Relaxed structures from a DFT study of Ag substituting for Si at the (112)[1-10] symmetric tilt grain boundary in C11b MoSi2

They can include metastable forms and reference structures, such as a clean host or a free molecule. Learned potentials proposed many of the starting structures, and made any amorphous part.

A bicrystal and its third vector (AgMo56Si111), relaxed in r2SCAN:
168
Lattice="9.056 0 0 4.528 9.0347 0 0 0 28.2219" pbc="T T T"
Mo 1.13 0.517 0
Mo 5.658 0.517 0
Mo 5.658 5.035 0
Mo 10.186 5.035 0
Si 3.395 4.016 1.13
Si 7.922 4.016 1.13
Si 7.922 8.534 1.131
Si 12.451 8.534 1.131
Si 5.659 2.735 1.344
Si 10.187 2.735 1.344
Si 5.659 7.253 1.343
Si 10.187 7.253 1.343
Mo 3.394 1.694 2.199
Mo 7.923 1.694 2.199
Mo 3.394 6.212 2.198
Mo 7.923 6.212 2.198
Si 1.131 0.559 2.75
Si 5.659 0.559 2.747
Si 5.659 5.076 2.748
Si 10.187 5.076 2.747
Si 3.395 3.955 3.555
Si 7.922 3.955 3.555
Si 7.922 8.474 3.557
Si 12.451 8.474 3.557
Mo 5.659 2.819 4.085
Mo 10.187 2.819 4.087
Mo 5.659 7.337 4.088
Mo 10.187 7.337 4.087
Si 3.395 1.699 4.745
Si 7.923 1.699 4.744
Si 3.395 6.217 4.743
Si 7.922 6.217 4.743
Si 1.131 0.551 5.424
Si 5.659 0.55 5.413
Si 5.659 5.068 5.414
Si 10.187 5.068 5.408
Mo 3.395 3.948 6.082
Mo 7.923 3.948 6.082
Mo 7.921 8.468 6.084
Mo 12.453 8.468 6.084
Si 5.659 2.827 6.703
Si 10.187 2.827 6.702
Si 5.659 7.347 6.703
Si 10.187 7.347 6.704
Si 3.394 1.678 7.398
Si 7.924 1.678 7.398
Si 3.394 6.203 7.399
Si 7.924 6.203 7.399
Mo 1.131 0.556 8.028
Mo 5.659 0.557 8.004
Mo 5.659 5.073 8.005
Mo 10.187 5.078 7.991
Si 3.397 3.961 8.69
Si 7.921 3.961 8.69
Si 7.919 8.48 8.709
Si 12.455 8.48 8.709
Si 10.187 2.802 9.326
Si 5.659 7.333 9.33
Si 5.659 2.808 9.359
Si 10.187 7.32 9.352
Mo 3.398 1.681 10.003
Mo 7.921 1.681 10.004
Mo 3.399 6.209 9.995
Mo 7.92 6.209 9.995
Si 5.659 0.533 10.544
Si 10.187 5.058 10.532
Si 5.659 5.077 10.563
Si 1.131 0.559 10.686
Si 3.394 3.948 11.352
Si 7.925 3.948 11.352
Si 7.904 8.468 11.386
Si 12.471 8.467 11.386
Mo 10.187 2.893 11.81
Mo 5.659 2.798 11.884
Mo 5.659 7.254 11.884
Mo 10.187 7.313 11.895
Si 3.364 1.722 12.7
Si 7.954 1.723 12.699
Si 3.358 6.237 12.741
Si 7.96 6.237 12.741
Si 5.659 0.488 12.966
Si 5.659 4.974 12.974
Si 10.187 5.005 12.972
Ag 1.129 1.51 14.111
Mo 3.367 3.962 14.111
Mo 7.951 3.962 14.111
Si 5.66 8.169 14.111
Mo 8.075 8.4 14.111
Mo 12.3 8.4 14.111
Si 5.659 4.974 15.248
Si 5.659 0.488 15.255
Si 10.187 5.005 15.25
Si 3.364 1.722 15.521
Si 7.954 1.723 15.522
Si 3.359 6.237 15.481
Si 7.96 6.237 15.481
Mo 5.659 2.798 16.337
Mo 5.659 7.254 16.337
Mo 10.187 7.313 16.327
Mo 10.187 2.893 16.412
Si 7.904 8.467 16.836
Si 12.471 8.467 16.836
Si 3.394 3.948 16.87
Si 7.925 3.948 16.87
Si 1.131 0.559 17.535
Si 5.659 0.533 17.678
Si 5.659 5.077 17.659
Si 10.187 5.058 17.69
Mo 3.398 1.681 18.218
Mo 7.921 1.681 18.218
Mo 3.399 6.209 18.227
Mo 7.92 6.209 18.227
Si 5.659 2.808 18.862
Si 10.187 2.801 18.896
Si 5.659 7.333 18.892
Si 10.187 7.32 18.87
Si 3.397 3.961 19.532
Si 7.921 3.961 19.532
Si 7.919 8.48 19.513
Si 12.455 8.48 19.513
Mo 1.131 0.557 20.194
Mo 5.659 0.557 20.218
Mo 5.659 5.073 20.217
Mo 10.187 5.078 20.231
Si 3.394 1.678 20.824
Si 7.924 1.678 20.824
Si 3.394 6.203 20.823
Si 7.924 6.203 20.823
Si 5.659 2.827 21.518
Si 10.187 2.827 21.519
Si 5.659 7.347 21.519
Si 10.187 7.347 21.518
Mo 3.395 3.948 22.14
Mo 7.923 3.948 22.14
Mo 7.921 8.468 22.138
Mo 12.453 8.468 22.138
Si 1.131 0.551 22.798
Si 5.659 0.55 22.808
Si 5.659 5.068 22.808
Si 10.187 5.068 22.813
Si 3.394 1.699 23.477
Si 7.923 1.699 23.477
Si 3.395 6.217 23.478
Si 7.922 6.217 23.478
Mo 5.659 2.82 24.136
Mo 10.187 2.819 24.135
Mo 5.659 7.337 24.134
Mo 10.187 7.337 24.135
Si 3.395 3.955 24.667
Si 7.922 3.955 24.667
Si 7.922 8.474 24.665
Si 12.451 8.474 24.664
Si 1.13 0.559 25.472
Si 5.658 0.559 25.474
Si 5.659 5.076 25.473
Si 10.187 5.076 25.475
Mo 3.394 1.694 26.023
Mo 7.923 1.694 26.023
Mo 3.394 6.212 26.023
Mo 7.923 6.212 26.023
Si 5.659 2.735 26.878
Si 10.187 2.735 26.878
Si 5.659 7.253 26.878
Si 10.187 7.253 26.879
Si 3.395 4.016 27.091
Si 7.922 4.016 27.091
Si 7.922 8.534 27.091
Si 12.451 8.534 27.091
